Relaxed crystal structures

Pt3P2S8 (P-3m1), relaxed in r2SCAN+rVV10:
{"group": "P-3m1", "cell": {"a": 6.949, "c": 7.352}, "sites": [["Pt", "3e", 0.5, 0, 0], ["P", "2d", "1/3", "2/3", 0.3327], ["S", "2d", "1/3", "2/3", 0.5918], ["S", "6i", 0.1815, 0.8185, 0.1795]]}
